Relaxed crystal structures

Rb4V2O7 (C2/m), relaxed in r2SCAN+rVV10:
{"group": "C2/m", "cell": {"a": 10.582, "b": 6.366, "c": 7.429, "beta": 103.68}, "sites": [["Rb", "2a", 0, 0, 0], ["Rb", "2c", 0, 0, 0.5], ["Rb", "4i", 0.3275, 0, 0.2969], ["V", "4i", 0.3638, 0, 0.7991], ["O", "2b", 0, 0.5, 0], ["O", "4i", 0.2194, 0, 0.857], ["O", "8j", 0.1204, 0.2842, 0.3242]]}

TiV2O7 (P21/m), relaxed in r2SCAN+rVV10:
{"group": "P2_1/m", "cell": {"a": 6.815, "b": 3.595, "c": 9.088, "beta": 98.27}, "sites": [["V", "2e", 0.0571, 0.25, 0.2899], ["Ti", "2e", 0.1909, 0.25, 0.9813], ["V", "2e", 0.3256, 0.25, 0.6762], ["O", "2e", 0.2547, 0.25, 0.1862], ["O", "2e", 0.3973, 0.25, 0.8752], ["O", "2e", 0.161, 0.25, 0.4604], ["O", "2e", 0.5298, 0.25, 0.6174], ["O", "2e", 0.8944, 0.25, 0.0456], ["O", "2e", 0.0174, 0.25, 0.7516], ["O", "2e", 0.7654, 0.25, 0.3303]]}

VO(PO4) (P4/nmm), relaxed in r2SCAN+rVV10:
{"group": "P4/nmm", "origin": 2, "cell": {"a": 6.104, "c": 4.244}, "sites": [["V", "2c", 0.25, 0.25, 0.7964], ["P", "2b", 0.75, 0.25, 0.5], ["O", "2c", 0.25, 0.25, 0.1687], ["O", "8i", 0.25, 0.5489, 0.7134]]}

VO(PO4) (C2/m), relaxed in r2SCAN+rVV10:
{"group": "C2/m", "cell": {"a": 8.731, "b": 8.675, "c": 5.247, "beta": 120.51}, "sites": [["V", "4i", 0.7801, 0, 0.1064], ["P", "4g", 0, 0.2482, 0], ["O", "4i", 0.6765, 0, 0.7634], ["O", "8j", 0.9619, 0.1478, 0.2024], ["O", "8j", 0.6621, 0.1507, 0.2005]]}

VO(PO4) (P-1), relaxed in r2SCAN+rVV10:
{"group": "P-1", "cell": {"a": 6.158, "b": 6.17, "c": 5.126, "alpha": 102.98, "beta": 123, "gamma": 89.97}, "sites": [["V", "2i", 0.8123, 0.777, 0.1337], ["P", "2i", 0.7511, 0.2484, 0.008], ["O", "2i", 0.6491, 0.7185, 0.7596], ["O", "2i", 0.8929, 0.1072, 0.2534], ["O", "2i", 0.1492, 0.7724, 0.2121], ["O", "2i", 0.5444, 0.8321, 0.2061], ["O", "2i", 0.8073, 0.4948, 0.2021]]}

VO(PO4) (P4/nmm), relaxed in r2SCAN+rVV10:
{"group": "P4/nmm", "origin": 2, "cell": {"a": 6.175, "c": 4.17}, "sites": [["V", "2c", 0.25, 0.25, 0.6231], ["P", "2b", 0.75, 0.25, 0.5], ["O", "2c", 0.25, 0.25, 0.2468], ["O", "8i", 0.25, 0.5485, 0.7158]]}
